Relaxed structures: I-42d CuInS2(110) on R-3c NdAlO3(10-14)

2 cells of CuInS2(110) on 2 of NdAlO3(10-14), with [1-10] along [20-2-1]; the film is strained by −3.6% and −4.2% in the plane and +4.2% along its normal. The learned potential PET-MAD placed the film on the substrate, for up to three pairs of terminations. DFT then relaxed up to 6 Å on each side of the interface, with the rest of the substrate held and the rest of the film rigid, and the same atoms of each slab alone.

The interface (28 Al, 24 Cu, 24 In, 28 Nd, 84 O and 48 S atoms), relaxed in r2SCAN+rVV10:
236
Lattice="0 7.4902 0 -10.6328 0 0 0 0 56" pbc="T T F"
O -8.963 3.624 6.713
O -3.646 3.624 6.713
O -6.991 7.37 6.715
O -1.674 7.37 6.715
O -10.592 1.733 7.682
Nd -7.983 1.732 7.676
O -5.276 1.733 7.682
Nd -2.667 1.732 7.676
Nd -7.968 5.48 7.676
O -5.356 5.481 7.68
Nd -2.651 5.48 7.676
O -0.04 5.481 7.68
Al -10.422 3.614 7.812
Al -5.106 3.614 7.812
Al -5.528 7.358 7.813
Al -0.211 7.358 7.813
O -6.742 3.571 8.842
O -1.425 3.571 8.842
O -9.21 7.316 8.847
O -3.893 7.316 8.847
O -9.442 3.666 9.322
O -4.125 3.666 9.322
O -6.511 7.412 9.323
O -1.194 7.412 9.323
Nd -10.623 1.739 10.434
O -8.078 1.747 10.419
Nd -5.307 1.739 10.434
O -2.761 1.747 10.419
Al -7.968 3.62 10.422
Al -2.652 3.62 10.422
O -7.87 5.492 10.419
Nd -5.327 5.484 10.434
O -2.554 5.492 10.419
Nd -0.011 5.484 10.434
Al -7.982 7.365 10.423
Al -2.666 7.365 10.423
O -6.522 3.519 11.633
O -1.206 3.519 11.633
O -9.428 7.264 11.635
O -4.111 7.264 11.635
O -9.18 3.739 11.914
O -3.864 3.739 11.914
O -6.77 7.484 11.914
O -1.453 7.484 11.914
O -10.382 1.759 13.11
Nd -7.975 1.759 13.11
O -5.066 1.759 13.11
Nd -2.658 1.759 13.11
Al -5.316 3.631 13.11
Al 0 3.631 13.11
Nd -7.975 5.504 13.11
O -5.567 5.504 13.11
Nd -2.658 5.504 13.11
O -0.251 5.504 13.11
Al -5.316 7.376 13.11
Al 0 7.376 13.11
O -6.771 3.468 14.304
O -1.454 3.468 14.304
O -9.178 7.213 14.304
O -3.862 7.213 14.304
O -6.52 0.079 14.553
O -1.204 0.079 14.553
O -9.429 3.824 14.553
O -4.113 3.824 14.553
O -8.225 1.787 15.748
Nd -5.316 1.787 15.748
O -2.909 1.787 15.748
Nd 0 1.787 15.748
Al -7.975 3.66 15.748
Al -2.658 3.66 15.748
O -7.724 5.532 15.748
Nd -5.316 5.532 15.748
O -2.408 5.532 15.748
Nd 0 5.532 15.748
Al -7.975 7.405 15.748
Al -2.658 7.405 15.748
O -6.52 3.496 16.942
O -1.204 3.496 16.942
O -9.429 7.241 16.942
O -4.113 7.241 16.942
O -6.771 0.107 17.191
O -1.454 0.107 17.191
O -9.178 3.852 17.191
O -3.862 3.852 17.191
O -10.382 1.816 18.386
Nd -7.975 1.816 18.386
O -5.066 1.816 18.386
Nd -2.658 1.816 18.386
Al -5.316 3.688 18.386
Al 0 3.688 18.386
Nd -7.975 5.561 18.386
O -5.567 5.561 18.386
Nd -2.658 5.561 18.386
O -0.251 5.561 18.386
Al -5.316 7.433 18.386
Al 0 7.433 18.386
O -6.839 3.563 19.494
O -1.518 3.569 19.516
O -9.14 7.31 19.543
O -3.819 7.305 19.549
O -6.479 0.093 19.903
O -1.162 0.087 19.921
O -9.468 3.834 19.881
O -4.15 3.838 19.904
Nd -5.271 1.848 20.992
Nd -10.587 1.859 20.997
Al -7.955 3.718 21.039
O -7.807 5.598 21.035
Nd -5.334 5.607 21.007
Nd -0.004 5.595 21.009
O -8.132 1.838 21.052
O -2.816 1.838 21.056
Al -2.65 3.713 21.058
O -2.496 5.596 21.086
Al -7.991 7.457 21.053
Al -2.667 7.459 21.066
O -6.37 3.64 21.962
O -1.117 3.636 22.028
O -9.513 7.39 22.117
O -4.169 7.396 22.133
O -9.118 3.826 22.601
O -6.875 0.056 22.708
O -3.752 3.798 22.738
O -1.576 0.061 22.782
Al -5.528 3.725 23.53
Al -0.137 3.728 23.485
O -10.505 1.891 23.6
O -5.215 1.871 23.625
O -5.412 5.592 23.578
O -0.089 5.592 23.611
Al -10.524 7.477 23.612
Al -5.23 7.461 23.557
Nd -8.054 1.844 23.797
Nd -7.997 5.646 23.836
Nd -2.654 5.62 23.843
Nd -2.726 1.851 23.86
O -7.046 3.708 24.47
O -1.505 3.693 24.662
O -3.978 7.417 24.885
O -9.215 7.452 24.856
Cu -10.5 7.487 26.398
S -1.709 1.358 26.638
S -6.589 1.886 26.571
S -6.739 5.703 26.589
S -1.554 5.826 26.713
In -5.054 7.435 26.744
In -0.784 3.535 26.805
Cu -5.725 3.863 27.172
S -9.485 3.797 28.477
Cu -7.973 5.556 28.466
S -9.436 7.311 28.463
In -8.016 1.804 28.563
S -4.031 3.637 28.598
Cu -2.618 1.828 28.676
In -2.698 5.698 28.889
S -4.134 0.15 28.995
Cu -10.524 3.716 30.512
S -6.857 5.621 30.487
S -1.384 1.981 30.569
In -10.588 7.478 30.634
In -5.365 3.675 30.689
S -6.855 1.734 30.761
Cu -5.513 7.408 30.779
S -1.335 5.456 30.887
S -9.435 3.599 32.565
S -4.118 7.344 32.565
Cu -8.011 1.835 32.688
In -2.671 1.831 32.685
In -7.988 5.576 32.685
Cu -2.695 5.58 32.688
S -9.431 0.07 32.811
S -4.114 3.815 32.811
S -6.772 1.944 34.588
S -1.455 5.689 34.588
Cu -5.352 3.71 34.713
In -0.013 3.705 34.713
In -5.33 7.45 34.713
Cu -0.036 7.455 34.713
S -1.461 1.727 34.834
S -6.777 5.472 34.834
S -4.118 3.599 36.615
S -9.435 7.344 36.615
In -7.988 1.831 36.736
Cu -2.695 1.835 36.738
Cu -8.011 5.58 36.738
In -2.671 5.576 36.736
S -4.114 0.07 36.861
S -9.431 3.815 36.861
S -1.455 1.944 38.639
S -6.772 5.689 38.639
In -5.33 3.705 38.764
Cu -0.036 3.71 38.763
Cu -5.352 7.455 38.763
In -0.013 7.45 38.764
S -6.777 1.727 38.884
S -1.461 5.472 38.884
S -9.435 3.599 40.665
S -4.118 7.344 40.665
Cu -8.011 1.835 40.789
In -2.671 1.831 40.786
In -7.988 5.576 40.786
Cu -2.695 5.58 40.789
S -9.431 0.07 40.912
S -4.114 3.815 40.912
S -6.772 1.944 42.689
S -1.455 5.689 42.689
Cu -5.352 3.71 42.813
In -0.013 3.705 42.814
In -5.33 7.45 42.814
Cu -0.036 7.455 42.813
S -1.461 1.727 42.934
S -6.777 5.472 42.934
S -4.141 3.608 44.715
S -9.457 7.353 44.715
In -7.979 1.817 44.823
Cu -2.737 1.823 44.799
Cu -8.053 5.568 44.799
In -2.663 5.562 44.823
S -4.137 0.038 44.995
S -9.453 3.783 44.995
S -1.474 2.025 46.684
S -6.79 5.77 46.684
In -0.066 0.048 46.858
S -6.703 1.705 46.925
In -5.382 3.793 46.858
S -1.386 5.45 46.925
Cu -10.492 3.677 47.077
Cu -5.175 7.422 47.077
Cu -8.445 1.86 48.256
Cu -3.129 5.605 48.256
In -3.177 1.667 48.39
In -8.493 5.412 48.39
S -9.514 0.031 49.01
S -4.198 3.776 49.01
S -9.601 3.489 49.155
S -4.285 7.234 49.155

The strained slab of I-42d CuInS2(110) alone (24 Cu, 24 In and 48 S atoms), relaxed in r2SCAN+rVV10:
96
Lattice="0 7.4902 0 -10.6328 0 0 0 0 35.84" pbc="T T F"
S -1.616 1.598 6.51
S -6.932 5.343 6.51
S -6.846 1.908 6.651
S -1.53 5.654 6.651
In -0.506 3.535 7.248
In -5.822 7.28 7.248
Cu -5.774 3.723 7.413
Cu -0.458 7.468 7.413
Cu -2.517 1.801 8.581
Cu -7.834 5.546 8.581
In -8.035 1.915 8.811
S -4.04 3.57 8.752
In -2.719 5.66 8.811
S -9.356 7.316 8.752
S -4.127 0.158 8.972
S -9.443 3.904 8.972
S -1.47 1.915 10.673
S -6.787 5.66 10.673
In -5.325 3.687 10.851
Cu -0.064 3.698 10.863
Cu -5.381 7.443 10.863
In -0.008 7.432 10.851
S -6.795 1.729 10.956
S -1.479 5.474 10.956
S -9.43 3.598 12.736
S -4.114 7.343 12.736
Cu -8.006 1.835 12.86
In -2.667 1.83 12.857
In -7.983 5.575 12.857
Cu -2.69 5.58 12.86
S -9.426 0.069 12.983
S -4.11 3.814 12.983
S -6.767 1.943 14.76
S -1.451 5.688 14.76
Cu -5.348 3.709 14.884
In -0.009 3.704 14.885
In -5.325 7.449 14.885
Cu -0.031 7.454 14.884
S -1.456 1.726 15.005
S -6.773 5.471 15.005
S -4.114 3.598 16.787
S -9.43 7.343 16.787
In -7.983 1.83 16.907
Cu -2.69 1.835 16.91
Cu -8.006 5.58 16.91
In -2.667 5.575 16.907
S -4.11 0.069 17.033
S -9.426 3.814 17.033
S -1.451 1.943 18.81
S -6.767 5.688 18.81
In -5.325 3.704 18.935
Cu -0.031 3.709 18.935
In -0.009 7.449 18.935
Cu -5.348 7.454 18.935
S -6.773 1.726 19.056
S -1.456 5.471 19.056
S -9.43 3.598 20.837
S -4.114 7.343 20.837
Cu -8.006 1.835 20.96
In -2.667 1.83 20.957
In -7.983 5.575 20.957
Cu -2.69 5.58 20.96
S -9.426 0.069 21.083
S -4.11 3.814 21.083
S -6.767 1.943 22.861
S -1.451 5.688 22.861
Cu -5.348 3.709 22.985
In -0.009 3.704 22.985
In -5.325 7.449 22.985
Cu -0.031 7.454 22.985
S -1.456 1.726 23.106
S -6.773 5.471 23.106
S -4.136 3.607 24.887
S -9.452 7.352 24.887
In -7.974 1.816 24.995
Cu -2.732 1.822 24.97
Cu -8.049 5.567 24.97
In -2.658 5.561 24.995
S -4.132 0.037 25.166
S -9.448 3.782 25.166
S -1.469 2.024 26.856
S -6.786 5.769 26.856
In -0.061 0.047 27.029
In -5.377 3.792 27.029
S -6.698 1.704 27.097
S -1.382 5.449 27.097
Cu -10.487 3.676 27.248
Cu -5.171 7.421 27.248
Cu -8.44 1.859 28.428
Cu -3.124 5.604 28.428
In -3.172 1.666 28.562
In -8.489 5.411 28.562
S -9.509 0.03 29.182
S -4.193 3.776 29.182
S -9.597 3.488 29.327
S -4.28 7.233 29.327
